Relaxed structures: Fm-3m BaO(100) on Immm Rb2PtS2(001)

8 cells of BaO(100) on 5 of Rb2PtS2(001), with [011] along [110]; the film is strained by +4.4% and +4.1% in the plane and −2.3% along its normal. The learned potential PET-MAD placed the film on the substrate, for up to three pairs of terminations. DFT then relaxed up to 6 Å on each side of the interface, with the rest of the substrate held and the rest of the film rigid, and the same atoms of each slab alone.

The interface (56 Ba, 56 O, 25 Pt, 50 Rb and 50 S atoms), relaxed in r2SCAN+rVV10:
237
Lattice="3.6415 7.2623 0 -14.566 7.2623 0 0 0 56" pbc="T T F"
Rb -5.463 3.635 7.272
Rb -1.821 3.635 7.272
Rb 1.82 3.635 7.272
Rb -9.104 10.897 7.272
Rb -5.463 10.897 7.272
S -0.005 1.522 8.934
S -10.932 5.741 8.934
S -7.291 5.741 8.934
S -3.649 5.741 8.934
S -0.008 5.741 8.934
Pt -12.752 7.263 8.935
Pt -9.11 7.263 8.935
Pt -5.469 7.263 8.935
Pt -1.827 7.263 8.935
Pt 1.814 7.263 8.935
S -10.929 8.785 8.934
S -7.288 8.785 8.934
S -3.646 8.785 8.934
S -0.005 8.785 8.934
S -10.932 13.003 8.934
Rb -5.469 3.631 10.89
Rb -1.827 3.631 10.89
Rb 1.814 3.631 10.89
Rb -9.11 10.893 10.89
Rb -5.469 10.893 10.89
Rb 0.001 -0.001 11.969
Rb -10.923 7.261 11.969
Rb -7.282 7.261 11.969
Rb -3.64 7.261 11.969
Rb 0.001 7.261 11.969
S -1.821 2.104 13.868
Pt -7.283 3.631 13.868
Pt -3.641 3.631 13.868
Pt 0 3.631 13.868
S -9.104 5.158 13.868
S -5.462 5.158 13.868
S -1.821 5.158 13.868
S 1.821 5.158 13.868
S -12.745 9.367 13.868
S -9.104 9.367 13.868
S -5.462 9.367 13.868
S -1.821 9.367 13.868
Pt -10.924 10.893 13.868
Pt -7.283 10.893 13.868
S -9.104 12.42 13.868
Rb 0 0 15.746
Rb -10.925 7.262 15.746
Rb -7.283 7.262 15.746
Rb -3.641 7.262 15.746
Rb 0 7.262 15.746
Rb -5.462 3.631 16.887
Rb -1.821 3.631 16.887
Rb 1.821 3.631 16.887
Rb -9.104 10.893 16.887
Rb -5.462 10.893 16.887
S 0 1.527 18.764
S -10.924 5.736 18.764
S -7.283 5.736 18.764
S -3.641 5.736 18.764
S 0 5.736 18.764
Pt -12.745 7.262 18.764
Pt -9.104 7.262 18.764
Pt -5.462 7.262 18.764
Pt -1.821 7.262 18.764
Pt 1.821 7.262 18.764
S -10.924 8.789 18.764
S -7.283 8.789 18.764
S -3.641 8.789 18.764
S 0 8.789 18.764
S -10.924 12.998 18.764
Rb -5.462 3.631 20.642
Rb -1.821 3.631 20.642
Rb 1.821 3.631 20.642
Rb -9.104 10.893 20.642
Rb -5.462 10.893 20.642
Rb 0 0 21.783
Rb -10.925 7.262 21.783
Rb -7.283 7.262 21.783
Rb -3.641 7.262 21.783
Rb 0 7.262 21.783
S -1.821 2.104 23.66
Pt -7.283 3.631 23.66
Pt -3.641 3.631 23.66
Pt 0 3.631 23.66
S -9.104 5.158 23.66
S -5.462 5.158 23.66
S -1.821 5.158 23.66
S 1.821 5.158 23.66
S -12.745 9.367 23.66
S -9.104 9.367 23.66
S -5.462 9.367 23.66
S -1.821 9.367 23.66
Pt -10.924 10.893 23.66
Pt -7.283 10.893 23.66
S -9.104 12.42 23.66
Rb -3.642 7.239 25.546
Rb -7.284 7.263 25.535
Rb 0 0.013 25.607
Rb 0.001 7.238 25.582
Rb -10.924 7.291 25.559
Rb -5.449 3.632 26.604
Rb -9.116 10.89 26.624
Rb -5.467 10.892 26.615
Rb -1.811 3.604 26.693
Rb 1.813 3.631 26.684
S -7.314 5.748 28.511
S -10.913 5.795 28.498
Pt -5.469 7.224 28.539
S -3.665 8.726 28.509
S -7.238 8.77 28.526
S -3.657 5.714 28.59
Pt -1.824 7.234 28.61
Pt -12.748 7.29 28.638
Pt -9.097 7.293 28.563
S -0.005 8.748 28.563
S -10.897 13.009 28.601
S -0.031 1.516 28.733
S -0.004 5.725 28.669
Pt 1.822 7.241 28.659
S -10.915 8.806 28.651
Rb -5.644 3.538 30.004
Rb -8.871 10.875 30.057
Rb -5.419 10.946 30.141
Rb -12.7 10.877 30.207
Rb -1.972 3.745 30.3
Ba 0.501 6.414 32.137
Ba -11.38 7.491 32.078
Ba -3.244 7.526 32.092
O -3.478 10.466 32.489
Ba -0.572 1.605 32.574
O -1.986 5.334 32.6
Ba -7.886 5.785 32.606
O -12.509 9.721 32.64
O -7.617 11.755 32.569
O -9.077 8.29 32.733
O 0.402 8.829 32.707
Ba -6.744 9.289 32.735
O 3.053 6.398 32.799
O -5.494 6.63 32.778
Ba -4.39 3.918 32.94
Ba -10.323 11.367 32.889
O -0.76 1.988 35.209
Ba -1.698 4.938 35.173
O -8.261 5.723 35.17
O -6.414 9.318 35.221
Ba -12.812 10.103 35.232
Ba -3.694 10.205 35.195
Ba -7.318 12.164 35.206
O -4.668 3.917 35.33
O 0.7 5.871 35.327
O -11.817 7.461 35.305
O -2.8 7.609 35.277
Ba -9.253 8.397 35.322
Ba -0.067 8.417 35.291
O -10.109 11.164 35.313
Ba -5.411 6.68 35.366
Ba -11.08 13.866 35.363
Ba -0.957 2.083 37.97
Ba -4.598 3.899 37.97
O -1.867 4.806 37.97
Ba -8.24 5.714 37.97
Ba 0.864 5.714 37.97
O -5.508 6.622 37.97
Ba -11.881 7.53 37.97
Ba -2.777 7.53 37.97
O -9.15 8.438 37.97
O -0.046 8.438 37.97
Ba -6.419 9.345 37.97
O -12.791 10.253 37.97
O -3.688 10.253 37.97
Ba -10.06 11.161 37.97
O -7.329 12.069 37.97
O -10.971 13.884 37.97
O -0.957 2.083 40.664
O -4.598 3.899 40.664
Ba -1.867 4.806 40.664
O -8.24 5.714 40.664
O 0.864 5.714 40.664
Ba -5.508 6.622 40.664
O -11.881 7.53 40.664
O -2.777 7.53 40.664
Ba -9.15 8.438 40.664
Ba -0.046 8.438 40.664
O -6.419 9.345 40.664
Ba -12.791 10.253 40.664
Ba -3.688 10.253 40.664
O -10.06 11.161 40.664
Ba -7.329 12.069 40.664
Ba -10.971 13.884 40.664
Ba -0.957 2.083 43.359
Ba -4.598 3.899 43.359
O -1.867 4.806 43.359
Ba -8.24 5.714 43.359
Ba 0.864 5.714 43.359
O -5.508 6.622 43.359
Ba -11.881 7.53 43.359
Ba -2.777 7.53 43.359
O -9.15 8.438 43.359
O -0.046 8.438 43.359
Ba -6.419 9.345 43.359
O -12.791 10.253 43.359
O -3.688 10.253 43.359
Ba -10.06 11.161 43.359
O -7.329 12.069 43.359
O -10.971 13.884 43.359
O -0.975 2.047 46.113
O -4.617 3.862 46.113
Ba -1.846 4.878 46.069
O -8.258 5.678 46.113
O 0.845 5.678 46.113
Ba -5.488 6.694 46.069
O -11.9 7.494 46.113
O -2.796 7.493 46.113
Ba -9.129 8.509 46.069
Ba -0.026 8.509 46.069
O -6.437 9.309 46.113
Ba -12.771 10.325 46.069
Ba -3.667 10.325 46.069
O -10.079 11.125 46.113
Ba -7.309 12.14 46.069
Ba -10.95 13.956 46.069
O -2.019 4.509 48.589
O -5.66 6.324 48.589
O -9.302 8.14 48.589
O -0.198 8.14 48.589
O -12.943 9.956 48.589
O -3.839 9.956 48.589
O -7.481 11.771 48.589
O -11.122 13.587 48.589
Ba -0.924 2.16 48.716
Ba -4.565 3.975 48.716
Ba -8.207 5.791 48.716
Ba 0.897 5.791 48.716
Ba -11.848 7.607 48.716
Ba -2.744 7.607 48.716
Ba -6.386 9.422 48.716
Ba -10.027 11.238 48.716

The strained slab of Fm-3m BaO(100) alone (56 Ba and 56 O atoms), relaxed in r2SCAN+rVV10:
112
Lattice="3.6415 7.2623 0 -14.566 7.2623 0 0 0 30.24" pbc="T T F"
Ba -1.037 2.085 7.094
Ba -4.652 3.953 7.094
Ba 0.785 5.715 7.094
Ba -8.294 5.767 7.095
Ba -11.964 7.527 7.094
Ba -2.831 7.584 7.095
Ba -6.472 9.398 7.095
Ba -10.142 11.156 7.095
O -1.621 4.644 7.207
O -5.239 6.506 7.207
O -8.87 8.346 7.208
O 0.2 8.274 7.208
O -12.537 10.11 7.207
O -3.419 10.138 7.208
O -7.049 11.975 7.208
O -10.715 13.741 7.208
O -0.944 2.057 9.675
O -4.573 3.891 9.675
Ba -1.919 4.829 9.729
O -8.211 5.72 9.675
O 0.878 5.685 9.675
Ba -5.552 6.66 9.73
O -11.863 7.509 9.675
O -2.755 7.525 9.675
Ba -9.206 8.452 9.73
Ba -0.098 8.461 9.73
O -6.388 9.348 9.675
Ba -12.856 10.253 9.73
Ba -3.732 10.29 9.73
O -10.043 11.143 9.675
Ba -7.387 12.084 9.729
Ba -11.034 13.883 9.729
Ba -0.958 2.08 12.429
Ba -4.599 3.896 12.429
O -1.868 4.804 12.429
Ba -8.241 5.711 12.429
Ba 0.863 5.711 12.429
O -5.51 6.619 12.429
Ba -11.882 7.527 12.429
Ba -2.779 7.527 12.429
O -9.151 8.435 12.429
O -0.047 8.435 12.429
Ba -6.42 9.343 12.429
O -12.793 10.25 12.429
O -3.689 10.25 12.429
Ba -10.062 11.158 12.429
O -7.33 12.066 12.429
O -10.972 13.882 12.429
O -0.958 2.08 15.124
O -4.599 3.896 15.124
Ba -1.868 4.804 15.124
O -8.241 5.711 15.124
O 0.863 5.711 15.124
Ba -5.51 6.619 15.124
O -11.882 7.527 15.124
O -2.779 7.527 15.124
Ba -9.151 8.435 15.124
Ba -0.047 8.435 15.124
O -6.42 9.343 15.124
Ba -12.793 10.25 15.124
Ba -3.689 10.25 15.124
O -10.062 11.158 15.124
Ba -7.33 12.066 15.124
Ba -10.972 13.882 15.124
Ba -0.958 2.08 17.818
Ba -4.599 3.896 17.818
O -1.868 4.804 17.818
Ba -8.241 5.711 17.818
Ba 0.863 5.711 17.818
O -5.51 6.619 17.818
Ba -11.882 7.527 17.818
Ba -2.779 7.527 17.818
O -9.151 8.435 17.818
O -0.047 8.435 17.818
Ba -6.42 9.343 17.818
O -12.793 10.25 17.818
O -3.689 10.25 17.818
Ba -10.062 11.158 17.818
O -7.33 12.066 17.818
O -10.972 13.882 17.818
Ba -1.848 4.875 20.528
Ba -5.489 6.691 20.528
Ba -9.131 8.506 20.528
Ba -0.027 8.506 20.528
Ba -12.772 10.322 20.528
Ba -3.668 10.322 20.528
Ba -7.31 12.137 20.528
Ba -10.951 13.953 20.528
O -0.976 2.044 20.572
O -4.618 3.86 20.572
O -8.259 5.675 20.572
O 0.844 5.675 20.572
O -11.901 7.491 20.572
O -2.797 7.491 20.572
O -6.439 9.306 20.572
O -10.08 11.122 20.572
O -2.02 4.506 23.048
O -5.661 6.322 23.048
O -9.303 8.137 23.048
O -0.199 8.137 23.048
O -12.944 9.953 23.048
O -3.841 9.953 23.048
O -7.482 11.768 23.048
O -11.124 13.584 23.048
Ba -0.925 2.157 23.175
Ba -4.566 3.973 23.175
Ba -8.208 5.788 23.175
Ba 0.896 5.788 23.175
Ba -11.849 7.604 23.175
Ba -2.746 7.604 23.175
Ba -6.387 9.419 23.175
Ba -10.029 11.235 23.175
